Relaxed structures from a DFT study of MoO(PhEt) adsorbed on Mo(321)

They can include metastable forms and reference structures, such as a clean host or a free molecule. Learned potentials proposed many of the starting structures, and made any amorphous part.

A slab (C8H10Mo100O), relaxed in rev-vdW-DF2 with the first 45 atoms held:
119
Lattice="13.6343 0 0 -5.9991 12.2436 0 0 0 25" pbc="T T F"
Mo 0 0 6
Mo 2.363 1.36 6
Mo 4.727 2.721 6
Mo 7.09 4.081 6
Mo 9.453 5.442 6
Mo -1.818 6.802 6
Mo 0.545 8.162 6
Mo 2.909 9.523 6
Mo 5.272 10.883 6
Mo 9.271 0.291 6.841
Mo 11.635 1.652 6.841
Mo 0.364 3.012 6.841
Mo 2.727 4.373 6.841
Mo 5.09 5.733 6.841
Mo 7.453 7.093 6.841
Mo -3.818 8.454 6.841
Mo -1.454 9.814 6.841
Mo 0.909 11.175 6.841
Mo 4.908 0.583 7.683
Mo 7.272 1.943 7.683
Mo 9.635 3.304 7.683
Mo -1.636 4.664 7.683
Mo 0.727 6.025 7.683
Mo 3.09 7.385 7.683
Mo 5.454 8.745 7.683
Mo 7.817 10.106 7.683
Mo -3.454 11.466 7.683
Mo 0.545 0.875 8.525
Mo 2.909 2.235 8.525
Mo 5.272 3.595 8.525
Mo 7.635 4.956 8.525
Mo 9.998 6.316 8.525
Mo -1.272 7.677 8.525
Mo 1.091 9.037 8.525
Mo 3.454 10.397 8.525
Mo 5.817 11.758 8.525
Mo 9.817 1.166 9.366
Mo 12.18 2.526 9.366
Mo 0.909 3.887 9.366
Mo 3.272 5.247 9.366
Mo 5.636 6.608 9.366
Mo 7.999 7.968 9.366
Mo -3.272 9.328 9.366
Mo -0.909 10.689 9.366
Mo 1.454 12.049 9.366
Mo 3.099 0.107 10.22
Mo 5.459 1.474 10.22
Mo 7.819 2.833 10.214
Mo 10.187 4.189 10.196
Mo -1.082 5.559 10.221
Mo 1.278 6.92 10.214
Mo 3.646 8.271 10.211
Mo 6.014 9.64 10.214
Mo -5.265 11.001 10.216
Mo 12.393 0.427 11.079
Mo 1.123 1.783 11.069
Mo 3.48 3.142 11.064
Mo 5.849 4.501 11.072
Mo 8.215 5.845 11.052
Mo -3.068 7.234 11.086
Mo -0.709 8.586 11.085
Mo 1.67 9.943 11.062
Mo 4.034 11.291 11.067
Mo 8.024 0.702 11.907
Mo 10.355 2.044 11.863
Mo -0.904 3.423 11.919
Mo 1.478 4.796 11.905
Mo 3.836 6.157 11.907
Mo 6.211 7.499 11.896
Mo 8.577 8.845 11.891
Mo -2.725 10.258 11.922
Mo -0.334 11.589 11.91
Mo 8.371 3.672 12.745
Mo 10.7 5.034 12.692
Mo 3.632 0.992 12.783
Mo 6 2.333 12.772
Mo -0.527 6.448 12.831
Mo 1.829 7.794 12.78
Mo 4.206 9.159 12.758
Mo 6.582 10.501 12.774
Mo -4.726 11.879 12.775
Mo 12.868 1.26 13.481
Mo 1.624 2.602 13.484
Mo 3.951 3.962 13.479
Mo 6.329 5.317 13.46
Mo -0.155 9.445 13.481
Mo 2.176 10.768 13.489
Mo 4.527 12.159 13.484
Mo 8.729 6.675 13.602
Mo -2.478 8.064 13.629
Mo 6.182 0.171 14.223
Mo 8.591 1.549 14.242
Mo 2.01 5.611 14.244
Mo 4.376 6.981 14.233
Mo 6.665 8.301 14.231
Mo -2.17 11.091 14.221
Mo 10.855 2.91 14.336
Mo -0.329 4.314 14.292
Mo -4.526 9.638 14.263
Mo -2.473 5.889 15.081
O -1.771 3.993 15.685
C 8.521 7.742 15.8
H 8.102 5.547 15.89
C 8.915 6.281 15.958
C -4.012 8.679 16.145
C -2.671 7.971 16.184
H 7.556 7.932 16.333
H -1.814 8.648 16.299
C 9.898 5.966 16.972
H 0.16 6.199 16.973
H -4.203 9.347 17.005
C -2.641 6.832 17.121
H -0.014 7.927 17.335
H 9.812 5.046 17.556
C -0.149 6.917 17.75
C -1.592 6.661 18.191
H -1.682 5.645 18.609
H 0.534 6.812 18.605
H -1.845 7.358 19.013

A slab (C8H10Mo100O), relaxed in rev-vdW-DF2 with the first 45 atoms held:
119
Lattice="13.6343 0 0 -5.9991 12.2436 0 0 0 25" pbc="T T F"
Mo 0 0 6
Mo 2.363 1.36 6
Mo 4.727 2.721 6
Mo 7.09 4.081 6
Mo 9.453 5.442 6
Mo -1.818 6.802 6
Mo 0.545 8.162 6
Mo 2.909 9.523 6
Mo 5.272 10.883 6
Mo 9.271 0.291 6.841
Mo 11.635 1.652 6.841
Mo 0.364 3.012 6.841
Mo 2.727 4.373 6.841
Mo 5.09 5.733 6.841
Mo 7.453 7.093 6.841
Mo -3.818 8.454 6.841
Mo -1.454 9.814 6.841
Mo 0.909 11.175 6.841
Mo 4.908 0.583 7.683
Mo 7.272 1.943 7.683
Mo 9.635 3.304 7.683
Mo -1.636 4.664 7.683
Mo 0.727 6.025 7.683
Mo 3.09 7.385 7.683
Mo 5.454 8.745 7.683
Mo 7.817 10.106 7.683
Mo -3.454 11.466 7.683
Mo 0.545 0.875 8.525
Mo 2.909 2.235 8.525
Mo 5.272 3.595 8.525
Mo 7.635 4.956 8.525
Mo 9.998 6.316 8.525
Mo -1.272 7.677 8.525
Mo 1.091 9.037 8.525
Mo 3.454 10.397 8.525
Mo 5.817 11.758 8.525
Mo 9.817 1.166 9.366
Mo 12.18 2.526 9.366
Mo 0.909 3.887 9.366
Mo 3.272 5.247 9.366
Mo 5.636 6.608 9.366
Mo 7.999 7.968 9.366
Mo -3.272 9.328 9.366
Mo -0.909 10.689 9.366
Mo 1.454 12.049 9.366
Mo 3.1 0.104 10.21
Mo 5.46 1.472 10.218
Mo 7.818 2.834 10.216
Mo 10.187 4.181 10.185
Mo -1.081 5.558 10.223
Mo 1.276 6.921 10.218
Mo 3.641 8.275 10.218
Mo 6.006 9.639 10.211
Mo -5.268 10.997 10.213
Mo 12.39 0.416 11.07
Mo 1.125 1.783 11.064
Mo 3.49 3.141 11.06
Mo 5.849 4.5 11.07
Mo 8.214 5.853 11.075
Mo -3.063 7.236 11.055
Mo -0.722 8.586 11.094
Mo 1.652 9.939 11.075
Mo 4.033 11.291 11.062
Mo 8.021 0.696 11.907
Mo 10.36 2.051 11.869
Mo -0.905 3.419 11.917
Mo 1.477 4.79 11.912
Mo 3.845 6.151 11.909
Mo 6.201 7.505 11.896
Mo 8.565 8.847 11.884
Mo -2.73 10.232 11.889
Mo -0.354 11.593 11.922
Mo 10.723 5.059 12.721
Mo -4.703 11.889 12.748
Mo 3.617 1.019 12.78
Mo 6.008 2.325 12.777
Mo 8.378 3.671 12.766
Mo -0.518 6.444 12.796
Mo 1.821 7.781 12.768
Mo 4.192 9.149 12.77
Mo 6.604 10.498 12.763
Mo 12.876 1.243 13.475
Mo 1.617 2.599 13.499
Mo 3.964 3.967 13.483
Mo 6.34 5.305 13.48
Mo 8.689 6.698 13.508
Mo 2.177 10.799 13.47
Mo 4.54 12.137 13.48
Mo -2.576 8.06 13.634
Mo -0.188 9.444 13.556
Mo 6.177 0.198 14.23
Mo 2.015 5.601 14.235
Mo 4.379 6.959 14.229
Mo 6.698 8.305 14.217
Mo 8.592 1.526 14.255
Mo -0.332 4.287 14.288
Mo -2.216 11.091 14.273
Mo 10.852 2.821 14.351
Mo -4.596 9.709 14.353
Mo -2.38 5.763 14.989
H 0.784 8.839 15.172
O -1.852 3.957 15.718
C -2.365 7.979 15.928
C -1.391 9.128 15.872
C 0.056 8.75 16.084
H 0.112 7.657 16.237
C -3.75 8.277 16.306
C -1.86 10.429 16.332
C -3.298 10.69 16.351
H -1.917 7.167 16.567
H 9.244 7.432 16.577
C -4.208 9.574 16.559
H -3.623 11.659 16.737
H 0.924 10.566 16.941
H -1.196 11.062 16.923
H 8.451 9.733 17.029
C 0.816 9.496 17.178
H 1.831 9.083 17.269
H 0.305 9.398 18.148

A slab (C8H10Mo100O), relaxed in rev-vdW-DF2 with the first 45 atoms held:
119
Lattice="13.6343 0 0 -5.9991 12.2436 0 0 0 25" pbc="T T F"
Mo 0 0 6
Mo 2.363 1.36 6
Mo 4.727 2.721 6
Mo 7.09 4.081 6
Mo 9.453 5.442 6
Mo -1.818 6.802 6
Mo 0.545 8.162 6
Mo 2.909 9.523 6
Mo 5.272 10.883 6
Mo 9.271 0.291 6.841
Mo 11.635 1.652 6.841
Mo 0.364 3.012 6.841
Mo 2.727 4.373 6.841
Mo 5.09 5.733 6.841
Mo 7.453 7.093 6.841
Mo -3.818 8.454 6.841
Mo -1.454 9.814 6.841
Mo 0.909 11.175 6.841
Mo 4.908 0.583 7.683
Mo 7.272 1.943 7.683
Mo 9.635 3.304 7.683
Mo -1.636 4.664 7.683
Mo 0.727 6.025 7.683
Mo 3.09 7.385 7.683
Mo 5.454 8.745 7.683
Mo 7.817 10.106 7.683
Mo -3.454 11.466 7.683
Mo 0.545 0.875 8.525
Mo 2.909 2.235 8.525
Mo 5.272 3.595 8.525
Mo 7.635 4.956 8.525
Mo 9.998 6.316 8.525
Mo -1.272 7.677 8.525
Mo 1.091 9.037 8.525
Mo 3.454 10.397 8.525
Mo 5.817 11.758 8.525
Mo 9.817 1.166 9.366
Mo 12.18 2.526 9.366
Mo 0.909 3.887 9.366
Mo 3.272 5.247 9.366
Mo 5.636 6.608 9.366
Mo 7.999 7.968 9.366
Mo -3.272 9.328 9.366
Mo -0.909 10.689 9.366
Mo 1.454 12.049 9.366
Mo 3.094 0.113 10.22
Mo 5.455 1.474 10.213
Mo 7.823 2.829 10.197
Mo 10.188 4.199 10.221
Mo -1.087 5.561 10.215
Mo 1.281 6.91 10.211
Mo 3.647 8.279 10.212
Mo 6.005 9.642 10.218
Mo -5.261 10.989 10.221
Mo 12.395 0.422 11.071
Mo 1.116 1.782 11.063
Mo 3.485 3.141 11.072
Mo 5.849 4.485 11.056
Mo 8.206 5.875 11.086
Mo -3.073 7.229 11.086
Mo -0.694 8.584 11.063
Mo 1.671 9.929 11.065
Mo 4.03 11.31 11.078
Mo 7.99 0.681 11.862
Mo 10.365 2.063 11.919
Mo -0.888 3.436 11.906
Mo 1.469 4.796 11.907
Mo 3.842 6.14 11.898
Mo 6.207 7.483 11.877
Mo 8.549 8.902 11.915
Mo -2.702 10.23 11.914
Mo -0.338 11.585 11.902
Mo 6.006 2.308 12.749
Mo 8.334 3.67 12.689
Mo 3.637 0.972 12.773
Mo 10.743 5.09 12.831
Mo -0.534 6.432 12.78
Mo 1.843 7.793 12.763
Mo 4.212 9.138 12.774
Mo 6.55 10.511 12.761
Mo -4.727 11.868 12.801
Mo 12.889 1.243 13.486
Mo 1.584 2.599 13.478
Mo 3.962 3.955 13.461
Mo -2.529 8.099 13.483
Mo -0.185 9.407 13.485
Mo 2.165 10.795 13.483
Mo 4.509 12.137 13.478
Mo 6.363 5.307 13.593
Mo 8.788 6.71 13.619
Mo 6.229 0.186 14.243
Mo -0.355 4.252 14.245
Mo 2.017 5.618 14.234
Mo 4.315 6.944 14.234
Mo 6.731 8.23 14.22
Mo -2.165 11.067 14.232
Mo 8.491 1.547 14.336
Mo 10.941 2.954 14.297
Mo -4.49 9.77 14.267
Mo 8.807 4.522 15.078
O 9.498 2.621 15.685
H 5.721 4.336 15.903
C 6.249 6.507 15.876
C 6.576 5.023 15.975
C 7.421 7.388 16.118
H 7.95 10.311 16.098
C 8.711 6.593 16.18
H 9.62 7.199 16.272
H 5.345 6.743 16.479
H -4.309 9.263 16.723
C 8.304 9.643 16.927
C 7.546 4.632 16.974
C 8.671 5.459 17.108
H 6.278 8.924 17.143
C 7.302 8.506 17.154
H 7.427 3.71 17.546
H 9.474 5.247 17.819
H 8.397 10.316 17.793
H 7.449 8.083 18.168

A slab (C8H10Mo100O), relaxed in rev-vdW-DF2 with the first 45 atoms held:
119
Lattice="13.6343 0 0 -5.9991 12.2436 0 0 0 25" pbc="T T F"
Mo 0 0 6
Mo 2.363 1.36 6
Mo 4.727 2.721 6
Mo 7.09 4.081 6
Mo 9.453 5.442 6
Mo -1.818 6.802 6
Mo 0.545 8.162 6
Mo 2.909 9.523 6
Mo 5.272 10.883 6
Mo 9.271 0.291 6.841
Mo 11.635 1.652 6.841
Mo 0.364 3.012 6.841
Mo 2.727 4.373 6.841
Mo 5.09 5.733 6.841
Mo 7.453 7.093 6.841
Mo -3.818 8.454 6.841
Mo -1.454 9.814 6.841
Mo 0.909 11.175 6.841
Mo 4.908 0.583 7.683
Mo 7.272 1.943 7.683
Mo 9.635 3.304 7.683
Mo -1.636 4.664 7.683
Mo 0.727 6.025 7.683
Mo 3.09 7.385 7.683
Mo 5.454 8.745 7.683
Mo 7.817 10.106 7.683
Mo -3.454 11.466 7.683
Mo 0.545 0.875 8.525
Mo 2.909 2.235 8.525
Mo 5.272 3.595 8.525
Mo 7.635 4.956 8.525
Mo 9.998 6.316 8.525
Mo -1.272 7.677 8.525
Mo 1.091 9.037 8.525
Mo 3.454 10.397 8.525
Mo 5.817 11.758 8.525
Mo 9.817 1.166 9.366
Mo 12.18 2.526 9.366
Mo 0.909 3.887 9.366
Mo 3.272 5.247 9.366
Mo 5.636 6.608 9.366
Mo 7.999 7.968 9.366
Mo -3.272 9.328 9.366
Mo -0.909 10.689 9.366
Mo 1.454 12.049 9.366
Mo 3.096 0.122 10.224
Mo 5.46 1.476 10.227
Mo 7.817 2.83 10.195
Mo 10.178 4.197 10.203
Mo -1.076 5.552 10.201
Mo 1.285 6.911 10.219
Mo 3.648 8.262 10.214
Mo 6.005 9.635 10.207
Mo -5.261 10.993 10.215
Mo 12.393 0.418 11.074
Mo 1.123 1.792 11.076
Mo 3.486 3.141 11.083
Mo 5.86 4.488 11.069
Mo 8.192 5.869 11.076
Mo -3.076 7.241 11.072
Mo -0.687 8.584 11.058
Mo 1.666 9.931 11.063
Mo 4.027 11.284 11.063
Mo 8.018 0.694 11.892
Mo 10.37 2.042 11.852
Mo -0.909 3.426 11.93
Mo 1.458 4.784 11.936
Mo 3.847 6.116 11.899
Mo 6.199 7.482 11.881
Mo 8.548 8.903 11.911
Mo -2.698 10.242 11.916
Mo -0.331 11.591 11.907
Mo 8.392 3.683 12.746
Mo 10.751 5.131 12.685
Mo 4.195 9.124 12.746
Mo 3.628 0.983 12.784
Mo 6.001 2.338 12.763
Mo -0.533 6.431 12.771
Mo 1.866 7.763 12.78
Mo 6.557 10.512 12.77
Mo -4.715 11.879 12.787
Mo 12.888 1.25 13.478
Mo 1.586 2.639 13.494
Mo 3.969 3.976 13.473
Mo -2.513 8.107 13.471
Mo -0.177 9.396 13.483
Mo 2.156 10.745 13.491
Mo 4.495 12.085 13.498
Mo 6.415 5.347 13.646
Mo 8.771 6.768 13.606
Mo 6.211 0.161 14.214
Mo 8.573 1.519 14.25
Mo 2.007 5.605 14.249
Mo -2.171 11.065 14.235
Mo 10.882 2.693 14.296
Mo -0.544 4.341 14.306
Mo 4.408 6.886 14.309
Mo 6.676 8.423 14.258
Mo -4.511 9.723 14.265
Mo 9.214 4.663 14.92
O 11.327 4.28 15.44
C 7.35 5.457 16.048
C 5.951 5.968 15.953
C 8.143 7.874 16.035
C 8.47 6.418 16.122
H 7.901 10.956 16.096
C 5.728 7.407 16.245
H 8.989 8.518 16.35
H 5.23 5.286 16.42
C 6.831 8.314 16.454
H 7.4 4.573 16.705
H 4.79 7.683 16.753
H 9.249 6.236 16.884
H 5.646 10.049 16.878
C 7.707 10.646 17.147
C 6.597 9.604 17.221
H -4.987 10.296 17.597
H 7.41 11.565 17.673
H 6.443 9.329 18.283

A slab (C8H10Mo100O), relaxed in rev-vdW-DF2 with the first 45 atoms held:
119
Lattice="13.6343 0 0 -5.9991 12.2436 0 0 0 25" pbc="T T F"
Mo 0 0 6
Mo 2.363 1.36 6
Mo 4.727 2.721 6
Mo 7.09 4.081 6
Mo 9.453 5.442 6
Mo -1.818 6.802 6
Mo 0.545 8.162 6
Mo 2.909 9.523 6
Mo 5.272 10.883 6
Mo 9.271 0.291 6.841
Mo 11.635 1.652 6.841
Mo 0.364 3.012 6.841
Mo 2.727 4.373 6.841
Mo 5.09 5.733 6.841
Mo 7.453 7.093 6.841
Mo -3.818 8.454 6.841
Mo -1.454 9.814 6.841
Mo 0.909 11.175 6.841
Mo 4.908 0.583 7.683
Mo 7.272 1.943 7.683
Mo 9.635 3.304 7.683
Mo -1.636 4.664 7.683
Mo 0.727 6.025 7.683
Mo 3.09 7.385 7.683
Mo 5.454 8.745 7.683
Mo 7.817 10.106 7.683
Mo -3.454 11.466 7.683
Mo 0.545 0.875 8.525
Mo 2.909 2.235 8.525
Mo 5.272 3.595 8.525
Mo 7.635 4.956 8.525
Mo 9.998 6.316 8.525
Mo -1.272 7.677 8.525
Mo 1.091 9.037 8.525
Mo 3.454 10.397 8.525
Mo 5.817 11.758 8.525
Mo 9.817 1.166 9.366
Mo 12.18 2.526 9.366
Mo 0.909 3.887 9.366
Mo 3.272 5.247 9.366
Mo 5.636 6.608 9.366
Mo 7.999 7.968 9.366
Mo -3.272 9.328 9.366
Mo -0.909 10.689 9.366
Mo 1.454 12.049 9.366
Mo 3.099 0.109 10.218
Mo 5.458 1.477 10.22
Mo 7.821 2.83 10.176
Mo 10.188 4.2 10.226
Mo -1.096 5.557 10.223
Mo 1.273 6.913 10.211
Mo 3.642 8.277 10.21
Mo 6.005 9.637 10.21
Mo -5.26 10.982 10.218
Mo 12.403 0.418 11.07
Mo 1.123 1.778 11.06
Mo 3.485 3.132 11.073
Mo 5.85 4.493 11.06
Mo 8.197 5.883 11.083
Mo -3.082 7.224 11.095
Mo -0.697 8.573 11.067
Mo 1.665 9.93 11.055
Mo 4.032 11.31 11.072
Mo 3.826 6.119 11.848
Mo 8.003 0.699 11.867
Mo 10.38 2.059 11.92
Mo -0.886 3.438 11.904
Mo 1.463 4.788 11.9
Mo 6.17 7.499 11.895
Mo 8.541 8.899 11.911
Mo -2.697 10.224 11.907
Mo -0.33 11.583 11.901
Mo 8.333 3.702 12.685
Mo 4.194 9.159 12.739
Mo 3.652 0.966 12.774
Mo 6.011 2.309 12.759
Mo -0.548 6.426 12.775
Mo 1.871 7.773 12.758
Mo 6.553 10.511 12.768
Mo -4.709 11.87 12.796
Mo 10.724 5.087 12.865
Mo 3.948 3.96 13.449
Mo 12.904 1.232 13.487
Mo 1.591 2.589 13.478
Mo -2.556 8.082 13.496
Mo -0.182 9.399 13.477
Mo 2.168 10.782 13.48
Mo 4.509 12.136 13.492
Mo 6.314 5.38 13.608
Mo 8.713 6.763 13.594
Mo 6.245 0.161 14.246
Mo -0.351 4.228 14.249
Mo 1.993 5.601 14.226
Mo -2.14 11.055 14.235
Mo 8.524 1.484 14.328
Mo 11.002 2.917 14.291
Mo 4.324 6.886 14.348
Mo 6.668 8.384 14.299
Mo -4.466 9.787 14.27
Mo 8.691 4.366 14.948
O 9.521 2.671 15.676
C 7.108 5.734 15.888
C 5.64 5.536 15.968
H 8.264 10.749 15.986
C 7.628 7.117 16.089
H 5.32 4.524 16.231
C 4.785 6.614 16.431
H 8.678 7.183 16.4
C 5.335 7.967 16.365
C 6.762 8.194 16.491
H -4.321 9.31 16.537
H 7.591 4.993 16.611
H 4.688 8.779 16.709
C 8.523 10.044 16.822
H 3.928 6.397 17.072
C 7.251 9.363 17.319
H 6.446 10.114 17.379
H -4.648 10.683 17.588
H 7.417 9.001 18.352

A slab (C8H10Mo100O), relaxed in rev-vdW-DF2 with the first 45 atoms held:
119
Lattice="13.6343 0 0 -5.9991 12.2436 0 0 0 25" pbc="T T F"
Mo 0 0 6
Mo 2.363 1.36 6
Mo 4.727 2.721 6
Mo 7.09 4.081 6
Mo 9.453 5.442 6
Mo -1.818 6.802 6
Mo 0.545 8.162 6
Mo 2.909 9.523 6
Mo 5.272 10.883 6
Mo 9.271 0.291 6.841
Mo 11.635 1.652 6.841
Mo 0.364 3.012 6.841
Mo 2.727 4.373 6.841
Mo 5.09 5.733 6.841
Mo 7.453 7.093 6.841
Mo -3.818 8.454 6.841
Mo -1.454 9.814 6.841
Mo 0.909 11.175 6.841
Mo 4.908 0.583 7.683
Mo 7.272 1.943 7.683
Mo 9.635 3.304 7.683
Mo -1.636 4.664 7.683
Mo 0.727 6.025 7.683
Mo 3.09 7.385 7.683
Mo 5.454 8.745 7.683
Mo 7.817 10.106 7.683
Mo -3.454 11.466 7.683
Mo 0.545 0.875 8.525
Mo 2.909 2.235 8.525
Mo 5.272 3.595 8.525
Mo 7.635 4.956 8.525
Mo 9.998 6.316 8.525
Mo -1.272 7.677 8.525
Mo 1.091 9.037 8.525
Mo 3.454 10.397 8.525
Mo 5.817 11.758 8.525
Mo 9.817 1.166 9.366
Mo 12.18 2.526 9.366
Mo 0.909 3.887 9.366
Mo 3.272 5.247 9.366
Mo 5.636 6.608 9.366
Mo 7.999 7.968 9.366
Mo -3.272 9.328 9.366
Mo -0.909 10.689 9.366
Mo 1.454 12.049 9.366
Mo 3.097 0.112 10.228
Mo 5.452 1.476 10.222
Mo 7.823 2.825 10.171
Mo 10.186 4.194 10.219
Mo -1.087 5.556 10.215
Mo 1.28 6.908 10.213
Mo 3.645 8.279 10.206
Mo 6.003 9.638 10.213
Mo -5.265 10.991 10.222
Mo 3.475 3.13 11.046
Mo 5.83 4.49 11.049
Mo 12.392 0.424 11.075
Mo 1.12 1.78 11.071
Mo 8.187 5.867 11.066
Mo -3.063 7.222 11.076
Mo -0.695 8.575 11.066
Mo 1.674 9.934 11.065
Mo 4.034 11.313 11.08
Mo 8.003 0.705 11.865
Mo 10.374 2.068 11.928
Mo -0.898 3.437 11.909
Mo 1.462 4.771 11.891
Mo 3.829 6.127 11.868
Mo 6.2 7.516 11.935
Mo 8.566 8.891 11.902
Mo -2.697 10.226 11.913
Mo -0.334 11.572 11.904
Mo 6.009 2.301 12.707
Mo 8.327 3.706 12.7
Mo 3.637 0.975 12.761
Mo 10.739 5.085 12.836
Mo -0.516 6.413 12.782
Mo 1.845 7.777 12.756
Mo 4.206 9.165 12.774
Mo 6.572 10.497 12.797
Mo -4.732 11.88 12.783
Mo 12.887 1.25 13.488
Mo 1.589 2.627 13.463
Mo 8.733 6.709 13.541
Mo -2.518 8.049 13.49
Mo -0.193 9.393 13.486
Mo 2.157 10.793 13.502
Mo 4.497 12.15 13.487
Mo 3.99 4.026 13.554
Mo 6.305 5.291 13.676
Mo 6.244 0.161 14.23
Mo -4.533 9.684 14.221
Mo -2.184 11.046 14.217
Mo 8.521 1.494 14.342
Mo 10.923 2.957 14.305
Mo -0.36 4.245 14.261
Mo 2.026 5.585 14.3
Mo 4.319 7.087 14.268
Mo 6.776 8.321 14.272
Mo 8.622 4.527 14.945
O 9.407 2.74 15.675
C 5.137 4.122 15.745
H 6.367 2.353 15.882
C 3.73 4.549 15.887
C 6.238 5.101 15.875
H 4.625 2.046 15.996
C 5.859 6.522 16.055
C 3.435 5.96 16.222
C 5.419 2.743 16.319
H 3.096 3.797 16.369
H 6.673 7.187 16.41
H 7.082 4.766 16.543
C 4.522 6.876 16.453
H 2.501 6.176 16.765
H 4.342 7.828 16.958
C 5.526 2.742 17.849
H 5.708 1.722 18.217
H 6.353 3.376 18.201
H 4.597 3.11 18.311
